Relaxed surfaces of GeWO4 (P213)

Miller indices refer to the conventional cell with roughly a = 7.2 Å. A slab's termination, or an adsorbate's site, needn't be the most stable one. Unless it was free, the lattice is the bulk crystal's, which may come from another functional.

A (201) slab (12 Ge, 48 O and 12 W atoms), relaxed in r2SCAN with the first 30 atoms held:
72
Lattice="7.2948 0 0 0 16.3116 0 0 0 25.5009" pbc="T T F"
O 6.254 14.742 10.679
O 3.226 1.683 10.896
Ge 4.974 11.269 10.897
Ge 1.327 1.78 11.342
O 6.873 11.367 11.343
O 5.834 2.609 11.606
O 2.607 14.619 11.56
W 1.187 10.887 11.974
Ge 5.968 5.487 12.084
O 4.069 5.072 12.273
O 1.682 3.351 12.447
O 4.688 10.102 12.437
W 6.108 14.719 12.466
O 1.461 6.196 12.588
O 5.613 7.313 12.677
O 1.965 12.26 12.824
O 5.108 13.378 12.913
W 2.46 4.855 13.035
O 1.04 9.472 13.064
O 5.329 16.223 13.054
O 0.422 14.502 13.228
Ge 2.321 14.087 13.417
W 4.834 8.687 13.527
O 2.187 0.653 13.895
O 6.254 4.955 13.941
Ge 4.974 1.482 14.159
O 3.226 8.207 14.158
O 6.873 1.58 14.605
Ge 1.327 8.305 14.604
O 2.607 4.832 14.822
O 2.146 4.144 7.476
O 6.662 8.289 7.741
Ge 4.949 5.23 8.06
O 6.849 5.01 8.293
W 1.176 4.466 8.845
Ge 5.889 15.368 8.787
O 4.078 14.97 8.987
O 1.615 13.382 9.158
O 5.573 0.929 9.345
O 4.624 3.784 9.306
O 5.021 6.702 9.399
W 6.14 8.133 9.352
O 1.4 16.166 9.428
O 1.039 2.982 9.828
O 1.987 5.775 9.819
W 2.416 14.782 9.758
O 5.315 9.646 9.857
W 4.804 2.255 10.263
O 0.296 7.816 10.411
O 2.192 10.395 10.668
Ge 2.058 7.365 10.844
Ge 5.706 12.209 14.657
O 5.84 9.179 14.833
O 3.943 11.758 15.09
W 1.157 1.007 15.238
O 1.668 9.928 15.643
O 4.686 0.281 15.673
W 6.063 4.792 15.743
O 5.634 13.799 15.682
O 5.048 3.408 16.073
W 2.493 11.441 16.149
O 1.374 12.872 16.102
O 1.926 2.333 16.156
O 0.977 15.79 16.195
O 5.263 6.192 16.343
O 0.431 4.604 16.514
Ge 2.242 4.206 16.714
W 4.824 15.108 16.656
O 3.202 14.564 17.208
Ge 1.302 14.344 17.441
O 3.015 11.285 17.76
O 5.793 15.43 18.025

A (201) slab with OH added as an adsorbate (12 Ge, 1 H, 49 O and 12 W atoms, net moment 1 μB), relaxed in r2SCAN with the first 36 atoms held:
74
Lattice="7.2948 0 0 0 16.3116 0 0 0 25.5009" pbc="T T F"
O 2.146 4.144 6.226
O 6.662 8.289 6.491
Ge 4.949 5.23 6.81
O 6.849 5.01 7.043
Ge 5.889 15.368 7.537
W 1.176 4.466 7.595
O 4.078 14.97 7.737
O 1.615 13.382 7.908
O 5.573 0.929 8.095
O 4.624 3.784 8.056
O 5.021 6.702 8.149
W 6.14 8.133 8.102
O 1.4 16.166 8.178
W 2.416 14.782 8.508
O 1.039 2.982 8.578
O 1.987 5.775 8.569
O 5.315 9.646 8.607
W 4.804 2.255 9.013
O 0.296 7.816 9.161
O 2.192 10.395 9.418
O 6.254 14.742 9.429
O 3.226 1.683 9.646
Ge 2.058 7.365 9.594
Ge 4.974 11.269 9.647
Ge 1.327 1.78 10.092
O 6.873 11.367 10.093
O 2.607 14.619 10.31
O 5.834 2.609 10.356
W 1.187 10.887 10.724
Ge 5.968 5.487 10.834
O 4.069 5.072 11.023
O 1.682 3.351 11.197
O 4.688 10.102 11.187
W 6.108 14.719 11.216
O 1.461 6.196 11.338
O 5.613 7.313 11.427
O 1.935 12.25 11.622
W 2.473 4.82 11.801
O 1.031 9.427 11.786
O 5.325 16.153 11.796
O 5.227 13.258 11.851
O 0.429 14.624 11.964
Ge 2.348 14.137 12.088
W 4.868 8.708 12.304
O 6.402 4.894 12.587
O 2.265 0.633 12.711
O 3.236 8.35 13.032
Ge 5.068 1.828 13.207
O 7.014 1.731 13.353
Ge 5.833 12.371 13.501
O 2.631 4.698 13.566
Ge 1.602 9.019 13.642
O 5.912 9.194 13.576
W 1.23 1.036 14.03
O 4.047 11.914 13.961
O 0.922 7.492 14.223
W 6.218 4.788 14.383
O 5.705 14.008 14.49
O 4.972 0.584 14.644
H 0.03 7.659 14.567
O 5.139 3.397 14.66
O 2.075 2.307 14.982
O 5.455 6.218 14.954
O 0.928 15.855 15.005
O 0.498 4.512 15.239
O 2.254 10.011 15.247
W 2.889 11.703 15.339
O 1.569 12.959 15.283
Ge 2.345 4.187 15.452
W 4.991 15.321 15.507
O 3.302 14.907 15.938
Ge 1.462 14.568 16.393
O 3.739 11.913 16.802
O 5.905 15.47 16.945

A (201) slab with OH added as an adsorbate (12 Ge, 1 H, 49 O and 12 W atoms, net moment 1 μB), relaxed in r2SCAN with the first 36 atoms held:
74
Lattice="7.2948 0 0 0 16.3116 0 0 0 25.5009" pbc="T T F"
O 2.146 4.144 6.226
O 6.662 8.289 6.491
Ge 4.949 5.23 6.81
O 6.849 5.01 7.043
Ge 5.889 15.368 7.537
W 1.176 4.466 7.595
O 4.078 14.97 7.737
O 1.615 13.382 7.908
O 5.573 0.929 8.095
O 4.624 3.784 8.056
O 5.021 6.702 8.149
W 6.14 8.133 8.102
O 1.4 16.166 8.178
W 2.416 14.782 8.508
O 1.039 2.982 8.578
O 1.987 5.775 8.569
O 5.315 9.646 8.607
W 4.804 2.255 9.013
O 0.296 7.816 9.161
O 2.192 10.395 9.418
O 6.254 14.742 9.429
O 3.226 1.683 9.646
Ge 2.058 7.365 9.594
Ge 4.974 11.269 9.647
Ge 1.327 1.78 10.092
O 6.873 11.367 10.093
O 2.607 14.619 10.31
O 5.834 2.609 10.356
W 1.187 10.887 10.724
Ge 5.968 5.487 10.834
O 4.069 5.072 11.023
O 1.682 3.351 11.197
O 4.688 10.102 11.187
W 6.108 14.719 11.216
O 1.461 6.196 11.338
O 5.613 7.313 11.427
O 1.904 12.291 11.587
W 2.474 4.814 11.802
O 1.023 9.462 11.827
O 5.197 16.089 11.75
O 5.316 13.225 11.882
O 0.436 14.745 11.983
Ge 2.329 14.161 12.069
W 4.845 8.696 12.293
O 2.104 0.923 12.572
O 6.344 4.903 12.616
O 3.216 8.24 12.903
Ge 4.868 1.735 13.256
Ge 1.359 8.471 13.445
O 6.78 1.246 13.514
O 2.58 4.707 13.574
O 5.839 9.175 13.61
Ge 5.946 12.393 13.569
W 1.168 0.968 14.009
O 4.117 11.897 13.979
W 6.098 4.786 14.404
O 1.823 10.111 14.367
O 4.281 0.552 14.589
O 5.828 13.96 14.59
O 5.219 3.263 14.688
O 1.413 15.644 14.813
O 1.695 2.399 14.947
O 5.118 6.088 14.932
W 2.782 11.444 15.079
O 0.415 4.81 15.262
O 1.702 12.917 15.388
W 5.157 15.451 15.431
Ge 2.19 4.217 15.462
Ge 1.916 14.542 16.099
O 3.628 14.743 16.335
O 6.435 16.224 16.315
O 3.458 10.931 16.549
H 0.248 15.318 17.346
O 1.005 14.723 17.544

A (201) slab with OH added as an adsorbate (12 Ge, 1 H, 49 O and 12 W atoms, net moment 1 μB), relaxed in r2SCAN with the first 36 atoms held:
74
Lattice="7.2948 0 0 0 16.3116 0 0 0 25.5009" pbc="T T F"
O 2.146 4.144 6.226
O 6.662 8.289 6.491
Ge 4.949 5.23 6.81
O 6.849 5.01 7.043
Ge 5.889 15.368 7.537
W 1.176 4.466 7.595
O 4.078 14.97 7.737
O 1.615 13.382 7.908
O 5.573 0.929 8.095
O 4.624 3.784 8.056
O 5.021 6.702 8.149
W 6.14 8.133 8.102
O 1.4 16.166 8.178
W 2.416 14.782 8.508
O 1.039 2.982 8.578
O 1.987 5.775 8.569
O 5.315 9.646 8.607
W 4.804 2.255 9.013
O 0.296 7.816 9.161
O 2.192 10.395 9.418
O 6.254 14.742 9.429
O 3.226 1.683 9.646
Ge 2.058 7.365 9.594
Ge 4.974 11.269 9.647
Ge 1.327 1.78 10.092
O 6.873 11.367 10.093
O 2.607 14.619 10.31
O 5.834 2.609 10.356
W 1.187 10.887 10.724
Ge 5.968 5.487 10.834
O 4.069 5.072 11.023
O 1.682 3.351 11.197
O 4.688 10.102 11.187
W 6.108 14.719 11.216
O 1.461 6.196 11.338
O 5.613 7.313 11.427
O 5.218 13.263 11.544
O 1.952 12.254 11.596
W 2.466 4.819 11.804
O 1.015 9.464 11.835
O 5.236 16.226 11.779
O 0.472 14.596 11.871
Ge 2.367 14.107 12.062
W 4.842 8.701 12.289
O 2.403 0.836 12.613
O 6.365 4.93 12.613
O 3.213 8.219 12.88
Ge 5.159 1.233 13.128
O 6.992 1.181 13.474
Ge 1.374 8.523 13.472
O 2.514 4.69 13.58
O 5.808 9.167 13.634
O 4.124 12.056 13.946
O 5.896 14.35 13.879
W 1.402 0.899 14.018
Ge 6.046 12.451 14.03
O 5.053 2.927 14.245
W 5.992 4.47 14.308
O 1.895 10.143 14.365
O 4.513 0.235 14.484
O 1.557 15.692 14.937
O 1.945 2.298 14.997
O 4.997 5.664 15.018
W 2.773 11.573 15.022
O 0.256 4.356 15.229
O 1.654 12.979 15.267
W 5.154 15.073 15.428
Ge 2.134 4.155 15.456
O 5.746 13.081 15.908
O 3.63 14.648 16.331
O 6.326 15.79 16.446
O 3.485 11.22 16.543
H 5.196 12.538 16.492
Ge 1.733 14.504 16.469

A (201) slab (12 Ge, 48 O and 12 W atoms), relaxed in r2SCAN with the first 36 atoms held:
72
Lattice="7.2948 0 0 0 16.3116 0 0 0 25.5009" pbc="T T F"
O 2.146 4.144 6.226
O 6.662 8.289 6.491
Ge 4.949 5.23 6.81
O 6.849 5.01 7.043
Ge 5.889 15.368 7.537
W 1.176 4.466 7.595
O 4.078 14.97 7.737
O 1.615 13.382 7.908
O 5.573 0.929 8.095
O 4.624 3.784 8.056
O 5.021 6.702 8.149
W 6.14 8.133 8.102
O 1.4 16.166 8.178
W 2.416 14.782 8.508
O 1.039 2.982 8.578
O 1.987 5.775 8.569
O 5.315 9.646 8.607
W 4.804 2.255 9.013
O 0.296 7.816 9.161
O 2.192 10.395 9.418
O 6.254 14.742 9.429
O 3.226 1.683 9.646
Ge 2.058 7.365 9.594
Ge 4.974 11.269 9.647
Ge 1.327 1.78 10.092
O 6.873 11.367 10.093
O 2.607 14.619 10.31
O 5.834 2.609 10.356
W 1.187 10.887 10.724
Ge 5.968 5.487 10.834
O 4.069 5.072 11.023
O 1.682 3.351 11.197
O 4.688 10.102 11.187
W 6.108 14.719 11.216
O 1.461 6.196 11.338
O 5.613 7.313 11.427
O 1.912 12.283 11.593
W 2.475 4.818 11.8
O 1.021 9.459 11.819
O 5.266 13.227 11.826
O 5.237 16.117 11.765
O 0.427 14.686 11.982
Ge 2.342 14.156 12.077
W 4.848 8.7 12.297
O 2.128 0.769 12.611
O 6.346 4.894 12.61
O 3.222 8.263 12.922
Ge 4.979 1.714 13.183
Ge 1.347 8.497 13.464
Ge 5.846 12.394 13.515
O 6.806 1.217 13.617
O 2.599 4.729 13.57
O 5.852 9.186 13.606
O 4.069 11.929 13.962
W 1.224 0.948 14.066
W 6.103 4.765 14.399
O 1.756 10.138 14.365
O 5.68 14.112 14.394
O 4.349 0.466 14.513
O 5.208 3.245 14.664
O 1.818 2.414 14.921
O 5.141 6.072 14.947
W 2.663 11.544 15.029
O 1.393 15.763 15.051
O 0.42 4.755 15.249
O 1.587 12.997 15.184
Ge 2.223 4.225 15.456
W 4.897 15.343 15.461
O 3.501 14.611 16.328
Ge 1.564 14.463 16.449
O 3.245 11.167 16.584
O 6.061 15.848 16.609

A (201) slab (12 Ge, 48 O and 12 W atoms), relaxed in HSE06+D4 with the first 36 atoms held:
72
Lattice="7.2948 0 0 0 16.3116 0 0 0 25.5009" pbc="T T F"
O 2.146 4.144 6.226
O 6.662 8.289 6.491
Ge 4.949 5.23 6.81
O 6.849 5.01 7.043
Ge 5.889 15.368 7.537
W 1.176 4.466 7.595
O 4.078 14.97 7.737
O 1.615 13.382 7.908
O 5.573 0.929 8.095
O 4.624 3.784 8.056
O 5.021 6.702 8.149
W 6.14 8.133 8.102
O 1.4 16.166 8.178
W 2.416 14.782 8.508
O 1.039 2.982 8.578
O 1.987 5.775 8.569
O 5.315 9.646 8.607
W 4.804 2.255 9.013
O 0.296 7.816 9.161
O 2.192 10.395 9.418
O 6.254 14.742 9.429
O 3.226 1.683 9.646
Ge 2.058 7.365 9.594
Ge 4.974 11.269 9.647
Ge 1.327 1.78 10.092
O 6.873 11.367 10.093
O 2.607 14.619 10.31
O 5.834 2.609 10.356
W 1.187 10.887 10.724
Ge 5.968 5.487 10.834
O 4.069 5.072 11.023
O 1.682 3.351 11.197
O 4.688 10.102 11.187
W 6.108 14.719 11.216
O 1.461 6.196 11.338
O 5.613 7.313 11.427
O 1.9 12.273 11.603
O 5.232 16.124 11.749
W 2.475 4.819 11.785
O 1.021 9.465 11.804
O 5.267 13.251 11.827
O 0.411 14.694 11.973
Ge 2.361 14.155 12.08
W 4.854 8.698 12.286
O 2.213 0.752 12.579
O 6.334 4.884 12.591
O 3.233 8.275 12.907
Ge 4.974 1.609 13.007
O 6.858 1.327 13.393
Ge 1.339 8.461 13.438
O 2.614 4.742 13.538
Ge 5.82 12.312 13.514
O 5.859 9.19 13.58
O 4.027 11.868 13.903
W 1.217 0.983 13.959
O 4.495 0.376 14.426
W 6.109 4.811 14.389
O 1.714 10.109 14.361
O 5.661 13.986 14.471
O 5.199 3.359 14.734
O 1.821 2.399 14.856
O 5.191 6.159 14.9
O 1.257 15.8 14.947
W 2.606 11.54 14.96
O 1.538 12.995 15.015
O 0.446 4.773 15.21
Ge 2.227 4.224 15.438
W 4.875 15.273 15.453
O 3.381 14.651 16.219
Ge 1.444 14.459 16.312
O 3.156 11.251 16.535
O 5.975 15.743 16.665

A (201) slab with OH added as an adsorbate (12 Ge, 1 H, 49 O and 12 W atoms, net moment 1 μB), relaxed in HSE06+D4 with the first 36 atoms held:
74
Lattice="7.2948 0 0 0 16.3116 0 0 0 25.5009" pbc="T T F"
O 2.146 4.144 6.226
O 6.662 8.289 6.491
Ge 4.949 5.23 6.81
O 6.849 5.01 7.043
Ge 5.889 15.368 7.537
W 1.176 4.466 7.595
O 4.078 14.97 7.737
O 1.615 13.382 7.908
O 5.573 0.929 8.095
O 4.624 3.784 8.056
O 5.021 6.702 8.149
W 6.14 8.133 8.102
O 1.4 16.166 8.178
W 2.416 14.782 8.508
O 1.039 2.982 8.578
O 1.987 5.775 8.569
O 5.315 9.646 8.607
W 4.804 2.255 9.013
O 0.296 7.816 9.161
O 2.192 10.395 9.418
O 6.254 14.742 9.429
O 3.226 1.683 9.646
Ge 2.058 7.365 9.594
Ge 4.974 11.269 9.647
Ge 1.327 1.78 10.092
O 6.873 11.367 10.093
O 2.607 14.619 10.31
O 5.834 2.609 10.356
W 1.187 10.887 10.724
Ge 5.968 5.487 10.834
O 4.069 5.072 11.023
O 1.682 3.351 11.197
O 4.688 10.102 11.187
W 6.108 14.719 11.216
O 1.461 6.196 11.338
O 5.613 7.313 11.427
O 5.222 13.269 11.537
O 1.938 12.246 11.599
W 2.466 4.819 11.787
O 1.017 9.466 11.82
O 5.238 16.225 11.757
O 0.461 14.603 11.868
Ge 2.377 14.112 12.065
W 4.851 8.703 12.279
O 2.401 0.81 12.57
O 6.348 4.953 12.627
O 3.231 8.227 12.87
Ge 5.158 1.233 13.091
O 6.997 1.2 13.393
Ge 1.369 8.499 13.448
O 2.528 4.702 13.551
O 5.821 9.162 13.612
O 5.868 14.34 13.847
O 4.087 12.025 13.892
W 1.388 0.898 13.953
Ge 6.009 12.439 13.962
O 5.09 2.938 14.246
W 6.003 4.481 14.316
O 1.869 10.126 14.352
O 4.548 0.231 14.453
O 1.932 2.288 14.928
O 1.512 15.704 14.877
O 5.007 5.649 15.049
W 2.745 11.562 14.972
O 0.276 4.369 15.207
O 1.635 12.969 15.185
Ge 2.152 4.134 15.431
W 5.137 15.051 15.397
O 5.695 13.065 15.851
O 3.593 14.659 16.257
H 5.155 12.526 16.444
Ge 1.69 14.496 16.401
O 6.297 15.739 16.434
O 3.451 11.239 16.492
